Relaxed surfaces of Sr4Al6O12Se (I-43m)

Miller indices refer to the conventional cell with roughly a = 9.4 Å. A slab's termination, or an adsorbate's site, needn't be the most stable one. Unless it was free, the lattice is the bulk crystal's, which may come from another functional.

A (321) slab (30 Al, 60 O, 5 Se and 20 Sr atoms), relaxed in r2SCAN with the first 44 atoms held:
115
Lattice="8.0707 0 0 -2.6902 20.1319 0 0 0 28.3847" pbc="T T F"
O 0.253 8.728 11.936
O 2.943 12.783 12.019
Sr -1.033 20.018 12.256
O 5.634 13.336 12.427
O 4.091 19.407 12.467
Al 6.726 8.987 12.59
Al 4.035 14.02 12.59
O 3.473 6.576 12.681
O 0.253 12.707 12.702
O 6.163 10.632 12.764
O 4.091 3.884 12.958
Al 4.035 2.157 13.213
Al -1.345 12.223 13.213
Se 0 17.256 13.213
Sr 3.1 17.256 13.213
Sr 7.037 3.762 13.592
Al 6.726 0.359 13.835
O 5.634 1.72 13.765
Al 4.035 5.392 13.835
Sr 1.657 7.856 13.79
O 0.253 1.056 13.938
O 6.782 8.345 14.213
O 3.473 14.428 14.192
O 2.943 1.538 14.427
O 5.634 5.593 14.51
Sr 1.657 12.828 14.747
O 0.253 6.146 14.917
O -1.289 12.217 14.958
Al 1.345 1.797 15.081
Al 6.726 6.83 15.081
O 2.943 5.517 15.192
O 3.473 19.518 15.172
O 0.783 3.442 15.255
O 4.091 16.826 15.449
Al 1.345 5.033 15.703
Se 2.69 10.066 15.703
Sr 5.791 10.066 15.703
Al 4.035 15.099 15.703
Sr -1.033 16.703 16.083
Sr 4.347 0.666 16.28
Al -1.345 13.301 16.326
O 5.634 14.662 16.255
Al 4.035 18.334 16.326
O 0.253 13.998 16.428
O -0.895 18.462 7.937
O 0.384 1.101 8.259
Sr 1.606 18.441 8.685
Al -1.305 19.998 8.747
O 2.732 15.597 8.923
Sr 6.851 2.508 8.971
O 0.4 8.535 9.209
Al -1.436 17.449 9.217
O 4.517 2.703 9.445
O 2.958 0.097 9.52
Al 1.202 15.264 9.506
O 5.549 16.157 9.489
O 0.107 16.579 9.625
O 5.745 0.272 9.909
Sr 6.916 6.991 9.891
O 4.52 6.32 10.018
Al 3.922 16.185 10.059
O -2.219 18.96 10.142
Al 4.196 1.178 10.153
O 0.716 13.878 10.32
O 3.257 17.753 10.436
Sr 3.309 4.383 10.539
Al 1.222 9.252 10.524
O 1.566 10.991 10.589
Al 4.103 19.252 10.703
Se 0.173 4.387 10.952
O 2.841 8.699 11.067
Al 4.044 7.434 11.234
Sr 4.104 10.7 11.205
Al 1.333 12.529 11.309
Sr -1.217 15.106 11.403
O 5.512 8.377 11.524
O 4.068 15.494 11.681
O 3.562 1.325 11.781
O 1.39 1.102 16.665
O 6.197 7.23 16.737
Sr 4.558 5.351 17.014
O 2.944 14.527 16.98
O -2.431 18.476 17.002
O 1.362 4.896 17.497
Al 1.322 14.863 17.541
O 2.904 18.538 17.609
O 0.192 19.167 17.594
O 6.207 12.371 17.735
Al -1.446 19.786 17.665
O 0.761 16.475 17.806
O -1.102 9.659 17.955
Sr 0.238 2.494 18.18
Se 5.368 2.837 18.164
Al 6.778 7.916 18.221
Sr 1.449 9.562 18.301
Al 1.369 18.106 18.283
Al 1.486 6.251 18.45
O 0.345 7.453 18.662
Sr 4.61 14.04 18.726
Al -1.272 11.174 18.847
O 3.056 6.715 18.897
O 0.403 0.279 19.06
O 1.299 14.269 19.249
O 0.384 11.436 19.393
O 5.725 7.543 19.538
Al 4.1 7.812 19.646
Al 1.496 12.659 19.63
Sr 4.159 18.758 19.681
O 3.089 12.165 19.959
O 1.701 18.027 19.983
O 3.357 9.304 20.056
Al 4.109 10.833 20.219
O 5.739 11.115 20.211
Se 5.498 16.109 20.548
Sr 0.381 16.274 20.466

A (310) slab (24 Al, 48 O, 4 Se and 16 Sr atoms), relaxed in r2SCAN with the first 33 atoms held:
92
Lattice="9.3192 0 0 -4.6596 14.735 0 0 0 27.1639" pbc="T T F"
O 8.881 1.135 11.529
Sr 6.45 0.683 11.755
O 0.438 10.882 11.758
O -1.433 5.87 12.059
Al -2.33 7.368 12.096
Al 2.33 7.368 12.096
O -1.433 8.865 12.133
O 0.438 3.853 12.435
Sr -2.87 14.052 12.438
O -0.438 13.6 12.664
Al 0 2.21 12.833
Al 0 9.578 12.833
Sr 2.87 4.079 12.887
O 1.433 8.588 12.965
O 3.227 6.499 13.317
O 1.433 1.511 13.546
O 6.092 7.33 13.594
Se 4.66 11.788 13.57
O 7.887 2.342 13.823
O 6.092 0.253 14.174
Sr 7.529 4.762 14.253
Al 4.66 6.631 14.307
Al 0 13.998 14.307
O -0.438 9.976 14.476
O 5.098 4.988 14.705
Sr -2.87 9.524 14.702
Al 2.33 1.474 15.043
Al 6.989 1.474 15.043
O -1.433 14.711 15.006
O 3.227 2.971 15.08
Sr 1.79 8.158 15.385
O 0.438 12.694 15.382
O 4.221 7.706 15.611
O 1.819 4.19 7.962
Sr 3.102 1.908 8.266
O -2.995 11.862 8.278
O -1.352 14.431 8.265
O 4.536 6.806 8.672
Al 4.797 11.304 8.669
O 3.221 11.93 8.721
Al 0.521 3.58 8.836
Sr 2.323 6.257 8.902
O 0.666 1.908 8.973
Al -2.291 13.297 9.102
O 7.68 0.192 9.232
Al 2.499 13.342 9.328
O 4.922 9.808 9.477
Sr 6.322 5.352 9.626
O -0.509 4.639 9.707
Al 4.681 8.084 9.832
Al -0.068 0.625 9.895
O -3.665 13.983 10.017
Sr -1.968 10.11 10.158
O -1.432 12.418 10.401
Se 4.681 3.064 10.598
O 6.186 7.598 10.578
O 1.499 13.091 10.667
O 3.222 8.183 10.815
O 1.411 6.151 11.182
Al -0.014 5.149 11.375
Al -0.009 12.525 11.383
Sr 2.843 10.575 11.484
Al 4.64 3.689 15.812
Al -0.072 11.083 15.791
O 6.119 2.752 15.88
Sr 2.8 12.974 15.947
Se 0.256 5.689 16.249
O 7.856 0.588 16.264
O 1.402 1.229 16.466
O 1.424 10.469 16.496
O -1.562 11.264 16.624
O 5.605 9.637 17.032
Al -0.037 0.703 17.291
Al 4.597 8.23 17.251
Sr -1.83 13.703 17.262
O 4.171 4.354 17.382
O 4.893 13.689 17.591
Al 2.433 10.198 17.832
O 2.997 8.626 17.871
Al -2.301 10.296 17.932
Sr 1.892 3.065 17.981
O 5.42 6.993 18.138
Al 5.29 5.306 18.241
O 3.227 11.614 18.326
Sr 6.792 2.394 18.386
O -0.213 1.877 18.522
O -1.225 9.108 18.5
Al 4.822 12.219 18.452
Sr -1.361 6.864 18.613
Se 4.105 1.081 18.891
O 6.684 4.699 18.944
O -3.016 11.603 18.912

A (110) slab (24 Al, 48 O, 4 Se and 16 Sr atoms), relaxed in r2SCAN with the first 30 atoms held:
92
Lattice="8.0707 0 0 -2.6902 15.2182 0 0 0 28.5794" pbc="T T F"
O 4.091 1.138 12.318
O 5.634 3.447 12.264
O 0.253 4.131 12.318
O -1.289 8.748 12.318
O 0.253 11.056 12.264
O 2.943 11.74 12.318
Al 4.035 2.853 12.642
Al 6.726 4.756 12.642
Al -1.345 10.463 12.642
Al 1.345 12.365 12.642
Se 0 0 14.29
Sr 3.1 0 14.29
O 3.473 2.993 14.29
Sr 1.657 4.686 14.29
O 6.782 5.332 14.29
Se 2.69 7.609 14.29
Sr 5.791 7.609 14.29
O 6.163 10.602 14.29
Sr 4.347 12.295 14.29
O 1.401 12.941 14.29
Al 4.035 2.853 15.937
Al 6.726 4.756 15.937
Al -1.345 10.463 15.937
Al 1.345 12.365 15.937
O 4.091 1.138 16.262
O 5.634 3.447 16.316
O 0.253 4.131 16.262
O -1.289 8.748 16.262
O 0.253 11.056 16.316
O 2.943 11.74 16.262
Sr 3.259 11.711 7.601
O 3.533 13.963 7.606
Sr -1.379 8.861 7.8
O 4.484 9.47 7.769
Se 0.554 10.788 8.612
Al 3.996 14.182 9.22
Al 4.052 8.697 9.254
O 2.888 7.352 9.414
Al 1.391 6.618 9.628
O -2.445 14.833 9.621
O 2.98 0.378 9.705
Al 1.385 0.838 9.712
O 1.535 4.958 9.719
O 5.523 7.754 9.66
O 4.264 12.476 9.714
O 0.116 7.561 10.156
Sr -1.058 12.803 10.218
O 0.765 2.273 10.355
Sr 4.253 5.435 10.399
O 3.038 15.066 10.427
O 3.666 9.778 10.54
Al 1.339 3.775 11
Al 6.642 7.618 10.997
Al 4.087 11.397 11.041
Al 1.399 15.172 10.974
Sr 1.604 9.271 11.6
O 2.941 3.854 11.712
O 6.135 6.12 11.733
O 0.736 13.73 11.727
Sr 6.937 1.359 11.808
O 5.652 11.503 11.794
Sr 6.937 1.359 16.772
O 6.135 6.12 16.846
O 5.652 11.503 16.785
O 2.941 3.854 16.868
O 0.736 13.73 16.853
Sr 1.604 9.271 16.98
Al 4.087 11.397 17.538
Al 1.339 3.775 17.58
Al 6.642 7.618 17.582
Al 1.399 15.172 17.605
O 3.666 9.778 18.039
O 0.765 2.273 18.224
Sr 4.253 5.435 18.18
O 3.038 15.066 18.152
O 0.116 7.561 18.423
Sr -1.058 12.803 18.361
O 2.98 0.378 18.874
Al 1.385 0.838 18.868
O 1.535 4.958 18.861
O 5.523 7.754 18.919
O 4.264 12.476 18.865
Al 1.391 6.618 18.951
O -2.445 14.833 18.958
O 2.888 7.352 19.165
Al 4.052 8.697 19.325
Al 3.996 14.182 19.359
Se 0.554 10.788 19.968
Sr -1.379 8.861 20.78
O 4.484 9.47 20.81
Sr 3.259 11.711 20.978
O 3.533 13.963 20.973
